Relaxed point defects in LiSbGe3Te5 (P1)

Each is one defect in a periodic cell, named by the atoms that it adds and removes. Nearby atoms may have rearranged, and its site needn't be the most stable one. Unless it was free, the lattice is the bulk crystal's, which may come from another functional.

One Ge vacancy (Ge14Li5Sb5Te25, charge -2), relaxed in r2SCAN:
49
Lattice="5.7385 -7.1073 6.7696 9.1668 0.2536 -6.7568 6.2249 6.9817 6.6339" pbc="T T T"
Te 9.057 -1.335 -4.032
Te 12.206 1.5 -2.751
Sb 9.332 1.806 -2.835
Ge 12.44 4.717 -1.513
Ge 9.24 -2.378 -1.371
Te 12.034 -2.629 -1.334
Li 12.206 0.355 -0.156
Li 6.102 0.362 -0.066
Te 9.024 0.014 -0.013
Te 3.076 -0.07 0.061
Te 6.179 2.915 1.245
Te 12.19 2.953 1.21
Te 8.853 -4.126 1.281
Te 14.978 -4.056 1.298
Ge 12.16 -3.9 1.29
Ge 9.077 3.036 1.286
Ge 15.3 3.149 1.285
Ge 12.341 5.874 2.513
Ge 15.234 -1.068 2.589
Te 9.224 5.54 2.649
Te 5.937 -1.503 2.724
Te 12.003 -1.435 2.704
Ge 3.017 -1.243 2.663
Ge 9.071 -1.244 2.658
Sb 18.323 1.626 3.784
Sb 6.231 1.707 3.806
Sb 12.272 1.756 3.785
Sb 9.015 -5.252 3.938
Te 15.178 1.45 3.943
Te 11.889 -5.63 4
Te 9.101 1.347 3.971
Ge 12.113 -2.504 5.317
Te 12.147 4.243 5.342
Ge 9.33 4.514 5.302
Te 8.938 -2.775 5.364
Te 14.946 -2.77 5.405
Ge 6.141 -2.586 5.352
Te 6.103 4.18 5.369
Li 9.097 0.199 6.644
Li 15.154 0.29 6.626
Li 5.884 -6.842 6.733
Te 12.063 -0.107 6.729
Te 18.098 -0.019 6.719
Te 6.036 -0.191 6.764
Te 9.036 2.701 7.972
Ge 12.21 2.994 8.03
Ge 12.049 -1.28 9.296
Te 8.94 -1.561 9.454
Te 12.073 1.239 10.66

One Sb vacancy (Ge15Li5Sb4Te25, charge -3), relaxed in r2SCAN:
49
Lattice="5.7385 -7.1073 6.7696 9.1668 0.2536 -6.7568 6.2249 6.9817 6.6339" pbc="T T T"
Te 9.028 -1.341 -3.993
Sb 9.481 1.848 -2.852
Te 12.346 1.569 -2.803
Ge 9.137 -2.414 -1.398
Ge 12.577 4.704 -1.402
Te 12.011 -2.656 -1.336
Li 12.278 0.338 -0.072
Te 3.098 -0.05 0.041
Te 9.066 0.018 -0.032
Li 6.133 0.405 -0.004
Te 14.961 -4.137 1.243
Te 12.161 2.899 1.224
Ge 15.311 3.231 1.191
Te 8.865 -4.165 1.283
Ge 12.118 -3.906 1.331
Te 6.141 2.953 1.287
Ge 9.29 3.05 1.337
Ge 15.152 -1.033 2.514
Ge 12.349 5.911 2.549
Te 12.05 -1.398 2.619
Ge 3.102 -1.203 2.636
Ge 9.204 -1.056 2.594
Te 5.952 -1.466 2.724
Te 9.22 5.544 2.667
Sb 18.301 1.79 3.795
Sb 9.024 -5.352 3.884
Te 9.039 1.412 3.88
Te 15.117 1.439 3.891
Sb 12.064 1.634 3.862
Te 11.916 -5.635 4.008
Te 12.154 4.209 5.336
Ge 9.306 4.519 5.291
Te 8.914 -2.827 5.365
Te 14.97 -2.789 5.441
Ge 6.066 -2.61 5.355
Te 6.152 4.256 5.389
Ge 12.106 -2.71 5.546
Li 9.109 0.255 6.541
Li 15.095 0.305 6.538
Te 6.116 -0.19 6.712
Te 18.024 0.002 6.735
Te 12.042 -0.186 6.762
Te 9.046 2.756 7.93
Ge 9.128 -4.044 8.062
Ge 12.197 3.015 8.08
Ge 11.998 -1.374 9.362
Te 8.96 -1.597 9.476
Te 12.036 1.275 10.633
Li 12.034 -0.103 13.263

One Te vacancy (Ge15Li5Sb5Te24, charge +2), loosely relaxed in r2SCAN:
49
Lattice="5.7385 -7.1073 6.7696 9.1668 0.2536 -6.7568 6.2249 6.9817 6.6339" pbc="T T T"
Te 9.061 -1.319 -3.995
Sb 9.369 1.846 -2.863
Te 12.222 1.545 -2.817
Ge 9.162 -2.38 -1.376
Ge 12.453 4.66 -1.443
Te 11.988 -2.66 -1.306
Li 6.112 0.057 -0.235
Li 12.122 0.426 -0.157
Te 3.094 -0.054 0.04
Te 9.036 0.018 -0.009
Te 15.026 -4.061 1.235
Te 12.152 2.933 1.223
Te 8.944 -4.144 1.278
Ge 11.898 -3.888 1.33
Ge 9.379 3.113 1.314
Ge 15.403 3.205 1.336
Ge 12.394 5.969 2.507
Ge 3.02 -1.232 2.605
Ge 9.023 -1.171 2.576
Te 5.919 -1.515 2.664
Te 11.934 -1.446 2.71
Te 9.281 5.595 2.68
Ge 15.246 -1.143 2.8
Te 9.074 1.425 3.828
Sb 18.36 1.808 3.816
Sb 9.049 -5.334 3.906
Sb 12.327 1.701 3.884
Te 11.919 -5.616 4.023
Te 15.192 1.436 3.954
Sb 6.247 1.489 4.26
Te 15.022 -2.671 5.257
Ge 6.08 -2.57 5.259
Ge 12.125 -2.485 5.267
Te 12.168 4.207 5.347
Ge 9.325 4.528 5.297
Te 8.879 -2.809 5.38
Te 6.132 4.095 5.418
Te 6.087 -0.117 6.64
Li 15.199 0.278 6.649
Te 12.111 -0.063 6.667
Te 18.145 -0.032 6.679
Li 9.206 0.191 6.656
Li 5.847 -6.888 6.764
Te 9.098 2.753 7.949
Ge 8.6 -4.083 8.022
Ge 12.208 3.017 7.97
Ge 12.131 -1.239 9.261
Te 8.895 -1.637 9.447
Te 12.089 1.169 10.658

One Te vacancy (Ge15Li5Sb5Te24, charge +4), loosely relaxed in r2SCAN:
49
Lattice="5.7385 -7.1073 6.7696 9.1668 0.2536 -6.7568 6.2249 6.9817 6.6339" pbc="T T T"
Te 9.061 -1.334 -3.986
Sb 9.373 1.795 -2.89
Te 12.229 1.572 -2.802
Ge 12.085 4.71 -1.441
Te 12.042 -2.62 -1.301
Ge 9.239 -2.391 -1.321
Li 6.165 0.296 -0.155
Li 12.185 0.394 -0.137
Te 3.065 -0.041 0.026
Te 9.115 0.017 0.035
Te 15.094 -0.009 -0.038
Te 12.093 2.978 1.196
Te 8.926 -4.109 1.272
Te 14.961 -4.075 1.282
Te 6.1 2.845 1.264
Ge 12.118 -3.904 1.352
Ge 9.314 3.113 1.363
Ge 15.417 3.094 1.491
Ge 12.377 5.967 2.449
Ge 15.197 -1.158 2.453
Ge 2.974 -1.197 2.605
Ge 9.129 -1.177 2.552
Te 9.277 5.588 2.665
Te 5.954 -1.514 2.781
Te 12.047 -1.472 2.758
Sb 6.247 1.28 3.621
Te 15.133 1.499 3.765
Sb 12.233 1.752 3.77
Sb 9.064 -5.306 3.937
Te 9.097 1.346 3.928
Sb 18.386 1.859 3.856
Te 11.919 -5.598 3.982
Ge 12.103 -2.487 5.311
Te 12.134 4.247 5.315
Ge 9.347 4.511 5.305
Ge 6.152 -2.662 5.406
Te 8.973 -2.836 5.499
Te 15.003 -2.789 5.46
Te 18.12 -0.019 6.644
Li 15.169 0.283 6.633
Li 5.856 -6.885 6.746
Te 11.979 0 6.687
Li 8.982 0.225 6.654
Ge 12.341 2.957 7.883
Te 9.037 2.803 8.013
Ge 9.022 -4.142 8.135
Ge 12.14 -1.142 9.16
Te 8.934 -1.689 9.485
Te 12.064 1.192 10.663

One Te vacancy (Ge15Li5Sb5Te24, charge -2), loosely relaxed in r2SCAN:
49
Lattice="5.7385 -7.1073 6.7696 9.1668 0.2536 -6.7568 6.2249 6.9817 6.6339" pbc="T T T"
Te 9.037 -1.45 -4.019
Te 12.239 1.543 -2.874
Sb 9.424 1.821 -2.866
Ge 12.606 4.556 -1.64
Ge 9.106 -2.468 -1.378
Te 11.988 -2.704 -1.289
Li 12.292 0.384 -0.203
Te 2.949 -0.162 -0.027
Te 9.072 -0.045 0.002
Li 6.118 0.182 0.137
Te 12.227 2.916 1.096
Te 8.94 -4.196 1.276
Te 14.966 -4.072 1.259
Ge 12.029 -4.042 1.318
Ge 9.375 3.035 1.262
Ge 15.264 3.004 1.344
Te 6.062 2.8 1.942
Ge 15.199 -1.096 2.433
Ge 3.026 -1.339 2.545
Te 9.253 5.543 2.53
Ge 9.134 -1.171 2.61
Ge 12.361 5.767 2.557
Te 5.918 -1.508 2.684
Te 12.021 -1.518 2.662
Te 15.17 1.478 3.729
Sb 9.059 -5.393 3.908
Te 9.121 1.359 3.875
Sb 12.05 1.558 3.911
Sb 18.336 1.746 3.853
Te 11.908 -5.745 4.083
Sb 6.166 3.729 4.679
Ge 9.217 4.406 5.124
Te 12.145 4.19 5.232
Ge 6.075 -2.652 5.334
Ge 12.162 -2.522 5.26
Te 8.913 -2.873 5.384
Te 14.983 -2.771 5.367
Te 12.145 -0.055 6.529
Te 18.267 -0.095 6.598
Li 9.132 0.213 6.57
Li 15.243 0.21 6.618
Li 5.81 -6.793 6.653
Te 6.055 -0.221 6.66
Te 9.095 2.767 7.938
Ge 8.997 -4.111 8.147
Ge 12.149 2.977 8.089
Te 8.919 -1.567 9.281
Ge 12.029 -1.396 9.362
Te 12.057 1.297 10.544

One Te vacancy (Ge15Li5Sb5Te24, charge -4), loosely relaxed in r2SCAN:
49
Lattice="5.7385 -7.1073 6.7696 9.1668 0.2536 -6.7568 6.2249 6.9817 6.6339" pbc="T T T"
Te 8.998 -1.414 -3.97
Te 12.357 1.629 -2.805
Sb 9.47 1.869 -2.818
Te 12.021 -2.635 -1.264
Ge 9.144 -2.41 -1.338
Ge 12.51 4.603 -1.336
Li 12.422 0.361 -0.054
Te 9.007 0.022 -0.035
Te 3.102 -0.068 0.076
Li 6.099 0.285 0.059
Te 8.869 -4.159 1.308
Te 14.967 -4.145 1.257
Te 12.218 2.931 1.282
Sb 6.215 2.961 1.301
Ge 12.129 -3.912 1.374
Ge 15.129 3.029 1.403
Ge 9.175 3.017 1.494
Te 12.061 -1.254 2.393
Ge 15.172 -1.062 2.536
Ge 9.243 -1.053 2.572
Ge 12.348 5.817 2.585
Te 5.935 -1.459 2.735
Ge 3.135 -1.196 2.662
Te 9.183 5.501 2.753
Sb 9.048 -5.313 3.919
Te 9.035 1.41 3.914
Te 15.127 1.408 3.917
Sb 18.442 1.799 3.859
Te 11.927 -5.619 4.049
Sb 12.086 1.444 4.053
Te 8.923 -2.792 5.377
Te 14.965 -2.78 5.442
Ge 6.077 -2.649 5.352
Te 12.144 4.145 5.428
Te 6.113 4.24 5.424
Ge 9.331 4.468 5.384
Ge 12.105 -2.789 5.678
Te 6.2 -0.181 6.748
Li 9.106 0.23 6.683
Li 15.06 0.244 6.669
Te 12.057 -0.144 6.764
Te 17.984 -0.057 6.821
Te 9.073 2.764 8.012
Ge 9.158 -4.007 8.118
Ge 12.147 2.983 8.123
Ge 11.959 -1.787 9.529
Te 8.943 -1.582 9.486
Te 12.077 1.344 10.735
Li 11.982 -0.148 13.33

One Te vacancy (Ge15Li5Sb5Te24, charge +3, atomic moments summing to 0.6 μB), loosely relaxed in r2SCAN:
49
Lattice="5.7385 -7.1073 6.7696 9.1668 0.2536 -6.7568 6.2249 6.9817 6.6339" pbc="T T T"
Te 9.067 -1.332 -3.984
Sb 9.375 1.794 -2.885
Te 12.224 1.56 -2.803
Ge 12.077 4.724 -1.448
Te 12.06 -2.637 -1.314
Ge 9.246 -2.374 -1.331
Li 6.163 0.295 -0.155
Li 12.192 0.391 -0.138
Te 3.054 -0.054 0.027
Te 9.117 0.022 0.038
Te 15.115 0.018 -0.023
Te 12.113 2.964 1.192
Te 8.917 -4.135 1.262
Te 14.965 -4.054 1.286
Te 6.103 2.84 1.252
Ge 9.308 3.107 1.348
Ge 12.121 -3.899 1.351
Ge 15.412 3.088 1.497
Ge 15.19 -1.144 2.48
Ge 12.369 5.954 2.462
Ge 2.979 -1.216 2.606
Ge 9.126 -1.179 2.572
Te 5.958 -1.504 2.747
Te 12.028 -1.453 2.744
Te 9.278 5.594 2.66
Sb 6.254 1.282 3.606
Te 15.165 1.53 3.788
Sb 12.242 1.742 3.755
Sb 18.394 1.837 3.837
Sb 9.055 -5.322 3.929
Te 9.093 1.336 3.934
Te 11.913 -5.596 3.978
Ge 12.08 -2.481 5.304
Te 12.151 4.233 5.326
Ge 9.363 4.513 5.297
Te 14.991 -2.766 5.44
Ge 6.122 -2.635 5.398
Te 8.959 -2.836 5.463
Li 8.979 0.218 6.641
Li 5.859 -6.857 6.743
Te 11.988 -0.014 6.727
Te 18.13 -0.019 6.66
Li 15.179 0.252 6.67
Ge 12.343 2.928 7.899
Te 9.035 2.766 7.997
Ge 9.007 -4.129 8.133
Ge 12.12 -1.162 9.217
Te 8.913 -1.66 9.486
Te 12.082 1.237 10.661

One Te vacancy (Ge15Li5Sb5Te24, charge -3, atomic moments summing to 0.6 μB), relaxed in r2SCAN:
49
Lattice="5.7385 -7.1073 6.7696 9.1668 0.2536 -6.7568 6.2249 6.9817 6.6339" pbc="T T T"
Te 9.06 -1.315 -3.947
Te 12.325 1.575 -2.804
Sb 9.458 1.75 -2.838
Ge 9.136 -2.398 -1.377
Ge 12.58 4.7 -1.361
Te 11.987 -2.617 -1.236
Li 12.274 0.363 -0.076
Li 6.155 0.229 0.049
Te 3.058 -0.048 0.082
Te 9.124 0.03 0.055
Ge 15.195 2.789 1.206
Sb 6.178 2.959 1.213
Te 8.899 -4.151 1.338
Te 14.967 -4.067 1.332
Te 12.2 2.879 1.271
Ge 12.089 -3.966 1.418
Ge 9.204 3.022 1.379
Ge 15.184 -1.077 2.589
Ge 12.399 5.909 2.608
Te 5.937 -1.473 2.735
Ge 3.067 -1.223 2.657
Ge 9.163 -1.101 2.688
Te 9.204 5.526 2.713
Te 12.015 -1.466 2.774
Sb 9.033 -5.35 3.93
Te 9.02 1.417 3.948
Te 15.127 1.469 3.948
Sb 12.054 1.582 3.947
Sb 18.324 1.84 3.869
Te 11.931 -5.64 4.082
Ge 6.048 -2.829 5.259
Ge 9.31 4.516 5.329
Te 8.879 -2.832 5.415
Te 6.13 4.131 5.363
Te 12.136 4.21 5.382
Te 15.012 -2.756 5.489
Ge 12.253 -2.557 5.629
Li 6.281 6.869 6.512
Li 9.087 0.227 6.642
Li 15.124 0.234 6.644
Te 6.104 -0.128 6.836
Te 12.062 -0.109 6.824
Te 18.104 0.016 6.801
Te 9.071 2.765 8.002
Ge 12.162 3.005 8.096
Ge 9.109 -4.041 8.151
Ge 11.996 -1.776 9.395
Te 8.952 -1.579 9.503
Te 12.072 1.483 10.753

One interstitial Ge atom (Ge16Li5Sb5Te25, charge +2), relaxed in r2SCAN:
51
Lattice="5.7385 -7.1073 6.7696 9.1668 0.2536 -6.7568 6.2249 6.9817 6.6339" pbc="T T T"
Te 9.015 -1.381 -4.095
Te 12.223 1.472 -2.854
Sb 9.343 1.675 -2.756
Ge 12.415 4.585 -1.46
Ge 9.152 -2.459 -1.396
Te 11.976 -2.728 -1.335
Li 6.167 0.221 -0.109
Li 12.185 0.283 -0.051
Te 3.042 -0.256 0.027
Te 9.105 -0.088 -0.021
Te 15.137 0.002 -0.034
Ge 15.232 7.199 -0.046
Te 8.834 -4.226 1.145
Te 12.15 2.849 1.199
Ge 15.336 3.1 1.194
Te 14.797 -4.232 1.345
Ge 11.944 -4.014 1.342
Te 6.096 2.741 1.259
Ge 9.304 3.018 1.273
Ge 12.349 5.822 2.493
Ge 3.011 -1.393 2.604
Ge 9.096 -1.27 2.603
Ge 15.143 -1.142 2.552
Te 9.203 5.468 2.627
Te 5.91 -1.583 2.658
Te 11.979 -1.54 2.693
Sb 9.045 -5.413 3.736
Sb 12.276 1.658 3.805
Sb 18.288 1.762 3.822
Te 11.879 -5.727 3.948
Te 15.144 1.308 3.926
Sb 6.268 1.538 3.892
Te 9.106 1.225 3.964
Ge 9.276 4.354 5.22
Te 8.93 -2.867 5.268
Ge 6.043 -2.593 5.259
Ge 12.091 -2.627 5.32
Te 6.113 4.076 5.34
Te 12.145 4.161 5.299
Te 14.954 -2.873 5.393
Li 7.443 -5.009 6.165
Li 9.063 0.095 6.631
Li 14.928 0.179 6.571
Te 11.99 -0.246 6.715
Te 18.011 -0.102 6.673
Te 9.042 2.662 7.947
Ge 12.192 2.941 7.959
Ge 9.058 -4.203 8.27
Ge 12.039 -1.444 9.255
Te 8.895 -1.716 9.465
Te 12.02 1.123 10.63

One interstitial Ge atom (Ge16Li5Sb5Te25, charge +4), loosely relaxed in r2SCAN:
51
Lattice="5.7385 -7.1073 6.7696 9.1668 0.2536 -6.7568 6.2249 6.9817 6.6339" pbc="T T T"
Te 9.103 -1.385 -4
Te 12.234 1.517 -2.831
Sb 9.352 1.737 -2.809
Ge 9.156 -2.417 -1.368
Te 11.995 -2.697 -1.324
Ge 12.227 4.681 -1.348
Li 6.04 0.113 -0.11
Li 12.128 0.35 -0.061
Te 3.019 -0.083 0.029
Te 9.086 0.016 0
Te 6.232 2.793 1.223
Te 12.25 2.946 1.176
Te 8.947 -4.119 1.302
Te 15 -4.064 1.269
Ge 11.826 -3.931 1.326
Ge 9.143 2.888 1.413
Ge 15.232 2.993 1.546
Ge 12.483 5.988 2.505
Ge 2.992 -1.266 2.593
Ge 8.943 -1.235 2.584
Te 9.394 5.563 2.587
Te 5.956 -1.518 2.658
Te 11.969 -1.452 2.667
Ge 14.792 -1.449 2.711
Sb 12.289 1.83 3.776
Sb 18.344 1.828 3.8
Te 9.13 1.343 3.909
Te 15.201 1.442 3.888
Te 11.963 -5.614 4.046
Sb 9.089 -5.294 3.957
Sb 6.232 1.332 4.139
Te 14.976 -2.758 5.335
Ge 6.11 -2.564 5.307
Ge 12.069 -2.595 5.319
Te 12.152 4.264 5.312
Ge 9.281 4.514 5.301
Te 8.941 -2.801 5.392
Te 6.086 4.006 5.377
Te 12.108 -0.033 6.576
Li 15.288 0.298 6.634
Te 6.033 -0.188 6.694
Te 18.175 -0.005 6.68
Li 5.813 -6.983 6.763
Li 9.059 0.165 6.752
Te 9.11 2.763 7.936
Ge 12.101 3.041 7.917
Ge 8.624 -4.277 8.087
Ge 12.675 -0.58 9.061
Te 8.756 -1.731 9.417
Ge 11.278 -2.439 9.655
Te 12.162 1.379 10.728

One interstitial Ge atom (Ge16Li5Sb5Te25, charge -2), loosely relaxed in r2SCAN:
51
Lattice="5.7385 -7.1073 6.7696 9.1668 0.2536 -6.7568 6.2249 6.9817 6.6339" pbc="T T T"
Sb 9.317 1.777 -2.879
Te 12.189 1.442 -2.79
Te 12.047 -2.725 -1.427
Ge 9.081 -2.554 -1.428
Ge 12.288 4.496 -1.446
Li 12.192 0.263 -0.091
Te 9.168 -0.122 -0.019
Te 15.159 -0.018 0.006
Li 6.419 0.398 -0.019
Te 3.679 -0.041 0.058
Li 14.379 -6.663 0.691
Te 12.108 2.815 1.244
Te 8.936 -4.221 1.322
Te 15.058 -4.13 1.253
Te 6.169 2.891 1.287
Ge 9.193 2.988 1.326
Ge 15.241 2.963 1.26
Ge 11.941 -4.042 1.399
Te 9.285 5.569 2.458
Ge 12.252 5.717 2.523
Te 11.999 -1.524 2.646
Ge 9.057 -1.221 2.619
Te 15.308 5.49 2.56
Te 5.989 -1.604 2.742
Ge 2.991 -1.409 2.672
Ge 15.135 -1.18 2.665
Sb 18.226 1.719 3.78
Te 11.861 -5.699 3.903
Te 9.1 1.353 3.894
Sb 6.153 1.658 3.922
Sb 12.226 1.674 3.907
Sb 8.967 -5.477 4.028
Te 15.16 1.219 4.137
Te 12.336 4.267 5.129
Te 14.888 -2.857 5.34
Ge 12.053 -2.536 5.293
Ge 9.329 4.655 5.284
Te 8.908 -2.928 5.426
Ge 6.04 -2.659 5.354
Te 6.802 5.702 5.385
Ge 5.538 3.524 5.697
Te 11.944 -0.139 6.571
Te 17.995 -0.126 6.587
Li 9.035 0.153 6.609
Li 15.086 0.18 6.764
Te 8.968 2.739 7.813
Ge 12.173 2.995 8.014
Ge 8.919 -4.211 8.097
Ge 12.032 -1.186 9.341
Te 8.95 -1.721 9.466
Te 12.006 1.482 10.322

One interstitial Ge atom (Ge16Li5Sb5Te25, charge -4), relaxed in r2SCAN:
51
Lattice="5.7385 -7.1073 6.7696 9.1668 0.2536 -6.7568 6.2249 6.9817 6.6339" pbc="T T T"
Te 9.092 -1.418 -3.983
Te 12.301 1.533 -2.819
Sb 9.296 1.963 -2.218
Ge 12.337 4.663 -1.697
Te 12.016 -2.741 -1.353
Ge 9.117 -2.648 -1.403
Li 12.129 0.383 -0.171
Li 6.115 0.125 0.017
Te 9.211 -0.347 0.128
Te 2.929 -0.096 0.094
Ge 9.258 2.748 0.484
Te 12.117 2.955 1.037
Te 14.965 -4.043 1.084
Te 6.059 2.75 1.121
Ge 12.238 -3.951 1.315
Ge 15.312 3.174 1.261
Te 8.88 -4.231 1.366
Ge 15.522 -0.924 2.385
Te 5.984 -1.52 2.545
Ge 12.417 5.904 2.581
Ge 3.122 -1.275 2.668
Ge 9.258 -1.319 2.738
Te 12.17 -1.496 2.786
Te 9.366 5.604 2.874
Te 15.22 1.463 3.748
Sb 18.322 1.756 3.736
Te 9.138 1.339 3.797
Sb 6.068 1.554 3.84
Sb 12.036 1.703 3.757
Sb 9.035 -5.652 3.933
Te 12.014 -5.68 4.072
Ge 15.579 -2.628 4.243
Te 6.192 4.103 5.234
Te 12.218 4.183 5.335
Ge 9.201 4.498 5.346
Te 8.822 -2.875 5.414
Ge 5.976 -2.808 5.425
Ge 11.912 -2.353 5.51
Te 14.465 -1.715 6.382
Li 8.689 0.255 6.372
Li 15.723 0.704 6.365
Te 5.809 -0.2 6.499
Li 5.785 -6.858 6.718
Te 18.284 -0.112 6.681
Te 11.433 0.043 6.707
Ge 9.041 -4.071 7.936
Te 9.05 2.76 7.911
Ge 12.236 2.941 7.965
Te 9.217 -1.53 9.268
Ge 12.095 -1.211 9.252
Te 12.1 1.211 10.649

One interstitial Ge atom (Ge16Li5Sb5Te25, charge +3, atomic moments summing to 0.6 μB), loosely relaxed in r2SCAN:
51
Lattice="5.7385 -7.1073 6.7696 9.1668 0.2536 -6.7568 6.2249 6.9817 6.6339" pbc="T T T"
Te 9.12 -1.397 -3.987
Te 12.223 1.53 -2.833
Sb 9.292 1.73 -2.801
Ge 9.148 -2.419 -1.374
Ge 12.275 4.633 -1.366
Te 12.007 -2.672 -1.29
Li 6.074 0.129 -0.116
Li 12.139 0.371 -0.073
Te 3.031 -0.102 0.039
Te 9.087 -0.002 -0.006
Te 6.237 2.877 1.243
Te 12.278 2.963 1.168
Te 8.959 -4.187 1.297
Te 15.028 -4.06 1.294
Ge 11.843 -3.96 1.319
Ge 9.135 2.879 1.435
Ge 15.196 2.967 1.517
Ge 12.418 5.902 2.492
Te 11.985 -1.47 2.612
Ge 2.958 -1.278 2.596
Ge 8.932 -1.238 2.603
Te 5.965 -1.506 2.662
Ge 14.814 -1.432 2.706
Te 9.466 5.421 2.666
Sb 12.265 1.748 3.806
Sb 18.36 1.843 3.845
Te 9.108 1.327 3.893
Te 15.183 1.437 3.889
Te 11.946 -5.652 4.048
Sb 9.057 -5.301 3.966
Sb 6.165 1.383 4.106
Ge 12.044 -2.623 5.238
Te 14.965 -2.736 5.32
Ge 6.075 -2.584 5.288
Te 6.115 4.072 5.311
Te 8.931 -2.819 5.373
Te 12.193 4.2 5.377
Ge 9.32 4.469 5.35
Te 11.897 -0.067 6.399
Li 15.274 0.237 6.607
Te 6.02 -0.153 6.673
Te 18.141 -0.052 6.703
Li 5.799 -7.026 6.818
Li 8.968 0.181 6.759
Te 9.143 2.761 7.974
Ge 12.093 3.035 7.965
Ge 8.668 -4.25 8.152
Ge 12.845 -0.303 8.921
Te 8.821 -1.707 9.417
Ge 11.426 -2.205 9.58
Te 12.108 1.423 10.913

One interstitial Ge atom (Ge16Li5Sb5Te25, charge -1, atomic moments summing to 0.6 μB), loosely relaxed in r2SCAN:
51
Lattice="5.7385 -7.1073 6.7696 9.1668 0.2536 -6.7568 6.2249 6.9817 6.6339" pbc="T T T"
Te 9.092 -1.466 -4.057
Sb 9.324 1.799 -2.893
Te 12.208 1.399 -2.797
Te 12.046 -2.734 -1.406
Ge 9.113 -2.544 -1.393
Ge 12.226 4.57 -1.418
Li 12.184 0.273 -0.09
Te 9.141 -0.114 -0.01
Te 3.583 -0.048 0.049
Te 15.146 -0.027 -0.01
Li 6.362 0.393 -0.017
Li 14.43 -6.667 0.622
Te 12.087 2.836 1.238
Te 8.949 -4.206 1.312
Te 15.045 -4.11 1.265
Te 6.145 2.897 1.317
Ge 9.196 3.002 1.348
Ge 15.306 3.019 1.317
Ge 11.952 -4.031 1.4
Te 9.298 5.573 2.488
Ge 12.271 5.732 2.541
Ge 9.059 -1.231 2.597
Ge 15.13 -1.171 2.619
Te 5.989 -1.627 2.738
Te 12.005 -1.531 2.666
Ge 2.998 -1.408 2.663
Sb 18.253 1.728 3.777
Te 11.88 -5.699 3.929
Te 9.101 1.34 3.918
Sb 6.151 1.599 3.923
Sb 12.215 1.702 3.899
Sb 8.979 -5.462 4.019
Te 15.178 1.315 4.002
Te 12.33 4.267 5.163
Ge 9.358 4.619 5.247
Ge 6.054 -2.666 5.349
Ge 12.046 -2.556 5.295
Te 6.76 5.567 5.343
Te 8.914 -2.925 5.448
Te 14.881 -2.849 5.375
Ge 5.441 3.454 5.705
Te 11.99 -0.134 6.569
Te 17.991 -0.093 6.608
Li 9.041 0.147 6.595
Li 15.077 0.212 6.705
Te 9.004 2.71 7.827
Ge 12.188 2.97 8.034
Ge 8.927 -4.195 8.116
Ge 12.021 -1.204 9.28
Te 8.955 -1.714 9.481
Te 12.03 1.441 10.361

One interstitial Ge atom (Ge16Li5Sb5Te25, charge -3, atomic moments summing to 0.5 μB), relaxed in r2SCAN:
51
Lattice="5.7385 -7.1073 6.7696 9.1668 0.2536 -6.7568 6.2249 6.9817 6.6339" pbc="T T T"
Te 9.102 -1.412 -3.998
Te 12.301 1.467 -2.768
Sb 9.373 1.953 -2.356
Ge 12.457 4.706 -1.642
Te 12.005 -2.735 -1.351
Ge 9.132 -2.629 -1.429
Te 15.02 -0.024 -0.13
Li 12.143 0.317 -0.135
Li 6.117 0.138 0.006
Te 9.158 -0.34 0.121
Te 2.932 -0.095 0.097
Ge 9.352 2.694 0.367
Te 12.096 2.938 1.016
Te 14.945 -4.056 1.085
Te 6.024 2.77 1.135
Ge 15.359 3.194 1.231
Ge 12.222 -3.942 1.313
Te 8.877 -4.231 1.37
Ge 15.334 -0.962 2.459
Te 5.973 -1.525 2.578
Ge 12.389 5.891 2.577
Ge 3.092 -1.293 2.669
Ge 9.182 -1.315 2.716
Te 12.161 -1.48 2.767
Te 9.369 5.612 2.868
Te 15.187 1.465 3.75
Sb 12.048 1.719 3.739
Sb 18.302 1.757 3.739
Te 9.113 1.347 3.782
Sb 6.12 1.638 3.79
Sb 9.039 -5.644 3.95
Te 11.979 -5.698 4.041
Ge 15.744 -2.626 4.374
Te 6.274 4.146 5.231
Te 12.226 4.179 5.318
Ge 9.259 4.511 5.344
Ge 5.982 -2.826 5.433
Te 8.818 -2.893 5.453
Ge 11.899 -2.335 5.468
Te 14.437 -1.744 6.39
Li 8.709 0.249 6.369
Li 15.699 0.693 6.359
Li 5.795 -6.853 6.711
Te 18.283 -0.096 6.688
Te 11.458 0.06 6.681
Te 9.033 2.74 7.901
Ge 8.995 -4.061 7.983
Ge 12.261 2.953 7.972
Ge 12.048 -1.18 9.237
Te 9.149 -1.511 9.283
Te 12.069 1.234 10.63

One interstitial Sb atom (Ge15Li5Sb6Te25, charge +1), loosely relaxed in r2SCAN:
51
Lattice="5.7385 -7.1073 6.7696 9.1668 0.2536 -6.7568 6.2249 6.9817 6.6339" pbc="T T T"
Te 9.132 -1.318 -3.935
Sb 9.354 1.769 -2.963
Te 12.241 1.589 -2.786
Ge 12.407 4.58 -1.848
Te 12.039 -2.75 -1.318
Ge 9.215 -2.45 -1.342
Li 12.167 0.423 -0.123
Te 9.122 -0.022 0
Li 6.19 0.235 -0.04
Te 3.132 -0.109 0.054
Te 12.125 2.973 1.149
Te 6.151 2.843 1.189
Ge 15.381 3.306 1.242
Te 8.964 -4.121 1.298
Ge 12.129 -4.033 1.334
Te 14.998 -4.034 1.254
Ge 9.307 3.009 1.319
Ge 15.182 -1.115 2.4
Ge 3.113 -1.241 2.627
Ge 9.163 -1.128 2.563
Te 9.273 5.522 2.607
Te 5.971 -1.53 2.72
Te 12.043 -1.406 2.671
Ge 12.448 5.942 2.692
Te 15.177 1.581 3.61
Sb 12.245 1.732 3.742
Sb 18.38 1.801 3.72
Sb 6.24 1.712 3.801
Sb 9.051 -5.346 3.905
Te 9.12 1.369 3.949
Te 11.911 -5.627 4.121
Ge 11.957 -2.494 5.249
Te 6.088 4.22 5.249
Ge 6.037 -2.609 5.3
Te 12.188 4.215 5.347
Ge 9.346 4.501 5.259
Te 8.884 -2.849 5.377
Te 14.738 -2.957 5.463
Sb 16.289 -0.381 5.656
Li 6.123 -6.809 6.591
Te 11.835 -0.108 6.64
Li 8.94 0.236 6.589
Te 5.929 -0.208 6.651
Te 18.71 0.1 7.038
Li 14.353 0.341 7.47
Ge 9.058 -4.142 7.922
Te 9.051 2.808 7.889
Ge 12.29 2.983 8
Te 8.966 -1.662 9.171
Ge 12.029 -1.315 9.222
Te 12.074 1.235 10.572
